Relaxed structures from a DFT study of these cases:
- I in place of one Pd atom in the top plane of the Pd(111) surface
- I in place of one Pd atom 2.3 Å below the Pd(111) surface
- I in place of one Pd atom 4.5 Å below the Pd(111) surface

They can include metastable forms, forms that only their symmetry keeps from distorting, and reference structures, such as a clean host or a free molecule. Many lattices were held, and may come from another functional. Learned potentials proposed many of the starting structures, and made any amorphous part.

A slab (1 I and 53 Pd atoms), relaxed in rev-vdW-DF2 with the first 18 atoms held:
54
Lattice="8.2915 0 0 -4.1457 7.1806 0 0 0 24.8" pbc="T T F"
Pd 0 1.596 5.5
Pd 2.764 1.596 5.5
Pd 5.528 1.596 5.5
Pd -1.382 3.989 5.5
Pd 1.382 3.989 5.5
Pd 4.146 3.989 5.5
Pd -2.764 6.383 5.5
Pd 0 6.383 5.5
Pd 2.764 6.383 5.5
Pd 1.382 0.798 7.757
Pd 4.146 0.798 7.757
Pd 6.91 0.798 7.757
Pd 0 3.191 7.757
Pd 2.764 3.191 7.757
Pd 5.528 3.191 7.757
Pd -1.382 5.585 7.757
Pd 1.382 5.585 7.757
Pd 4.146 5.585 7.757
Pd 0 0 10.001
Pd 2.763 0.002 10.003
Pd 5.529 0.002 10.003
Pd 1.383 2.392 10.003
Pd 4.146 2.394 10.008
Pd 6.908 2.392 10.003
Pd 0 4.787 10
Pd 2.766 4.787 10.003
Pd 5.525 4.787 10.003
Pd -1.381 3.99 12.246
Pd 1.381 3.99 12.246
Pd 0 6.381 12.246
Pd 0 1.596 12.251
Pd 2.767 1.597 12.262
Pd 5.525 1.597 12.262
Pd 4.146 3.985 12.262
Pd -2.763 6.382 12.251
Pd 2.763 6.382 12.251
Pd 1.389 0.801 14.497
Pd 4.146 0.801 14.516
Pd 6.903 0.801 14.497
Pd 0.001 3.187 14.5
Pd 2.768 3.188 14.516
Pd 5.524 3.188 14.516
Pd -1.384 5.586 14.5
Pd 1.386 5.585 14.501
Pd 4.147 5.576 14.497
Pd 0.001 4.786 16.744
Pd -4.145 7.179 16.737
Pd -1.375 2.394 16.777
Pd 1.377 2.394 16.777
Pd -2.758 4.79 16.777
Pd 2.762 4.789 16.777
Pd -1.383 7.173 16.778
Pd 1.385 7.172 16.777
I 4.145 2.385 17.635

A slab (1 I and 53 Pd atoms), relaxed in rev-vdW-DF2 with the first 18 atoms held:
54
Lattice="8.2915 0 0 -4.1457 7.1806 0 0 0 24.8" pbc="T T F"
Pd 0 1.596 5.5
Pd 2.764 1.596 5.5
Pd 5.528 1.596 5.5
Pd -1.382 3.989 5.5
Pd 1.382 3.989 5.5
Pd 4.146 3.989 5.5
Pd -2.764 6.383 5.5
Pd 0 6.383 5.5
Pd 2.764 6.383 5.5
Pd 1.382 0.798 7.757
Pd 4.146 0.798 7.757
Pd 6.91 0.798 7.757
Pd 0 3.191 7.757
Pd 2.764 3.191 7.757
Pd 5.528 3.191 7.757
Pd -1.382 5.585 7.757
Pd 1.382 5.585 7.757
Pd 4.146 5.585 7.757
Pd 2.765 0 10.008
Pd 5.529 0 10.007
Pd -1.379 2.394 9.995
Pd 1.383 2.394 9.996
Pd 4.147 2.394 10.007
Pd -2.765 4.788 10.009
Pd 0.001 4.786 9.996
Pd 2.766 4.788 10.009
Pd -4.145 7.179 10.009
Pd 0.004 1.598 12.253
Pd 2.758 1.599 12.257
Pd 5.542 1.6 12.254
Pd -1.376 3.987 12.253
Pd 1.382 3.986 12.253
Pd 4.148 3.987 12.272
Pd -2.761 6.381 12.272
Pd 0.003 6.371 12.257
Pd 2.766 6.381 12.272
Pd 1.36 0.793 14.542
Pd 6.94 0.794 14.541
Pd 0.004 3.188 14.515
Pd 2.755 3.21 14.542
Pd 5.544 3.212 14.541
Pd -1.392 5.56 14.542
Pd 1.4 5.559 14.542
Pd 4.15 5.582 14.537
I 4.153 0.793 14.745
Pd -1.372 2.393 16.817
Pd 1.385 2.393 16.817
Pd -2.764 4.789 16.826
Pd 0.007 4.78 16.817
Pd 2.778 4.789 16.826
Pd -4.138 7.169 16.826
Pd 4.153 2.421 16.928
Pd -1.399 7.165 16.929
Pd 1.414 7.163 16.93

A slab (1 I and 53 Pd atoms), relaxed in rev-vdW-DF2 with the first 18 atoms held:
54
Lattice="8.2915 0 0 -4.1457 7.1806 0 0 0 24.8" pbc="T T F"
Pd 0 1.596 5.5
Pd 2.764 1.596 5.5
Pd 5.528 1.596 5.5
Pd -1.382 3.989 5.5
Pd 1.382 3.989 5.5
Pd 4.146 3.989 5.5
Pd -2.764 6.383 5.5
Pd 0 6.383 5.5
Pd 2.764 6.383 5.5
Pd 1.382 0.798 7.757
Pd 4.146 0.798 7.757
Pd 6.91 0.798 7.757
Pd 0 3.191 7.757
Pd 2.764 3.191 7.757
Pd 5.528 3.191 7.757
Pd -1.382 5.585 7.757
Pd 1.382 5.585 7.757
Pd 4.146 5.585 7.757
Pd -0.002 0.003 10.01
Pd 2.749 0.007 9.993
Pd 5.539 0.007 9.993
Pd -1.381 2.392 10.01
Pd 1.378 2.392 10.01
Pd 4.144 2.398 10.02
Pd -0.002 4.772 9.993
Pd 2.766 4.785 10.02
Pd 5.521 4.784 10.02
Pd -0.004 1.595 12.287
Pd 2.744 1.621 12.294
Pd 5.539 1.621 12.293
Pd -1.401 3.961 12.294
Pd 1.392 3.961 12.294
Pd 4.141 3.988 12.306
Pd -2.799 6.383 12.294
Pd 2.79 6.383 12.294
I -0.004 6.381 12.365
Pd 1.371 0.801 14.566
Pd 4.138 0.831 14.615
Pd 6.905 0.801 14.566
Pd -0.008 3.188 14.567
Pd 2.762 3.196 14.58
Pd 5.513 3.196 14.579
Pd -1.418 5.569 14.615
Pd 1.403 5.569 14.616
Pd 4.138 5.579 14.58
Pd 8.28 0.003 16.834
Pd 1.372 2.398 16.834
Pd 6.897 2.398 16.833
Pd 2.75 0.005 16.86
Pd 5.519 0.005 16.859
Pd 4.135 2.401 16.865
Pd -0.011 4.787 16.86
Pd 2.757 4.788 16.866
Pd 5.513 4.789 16.865
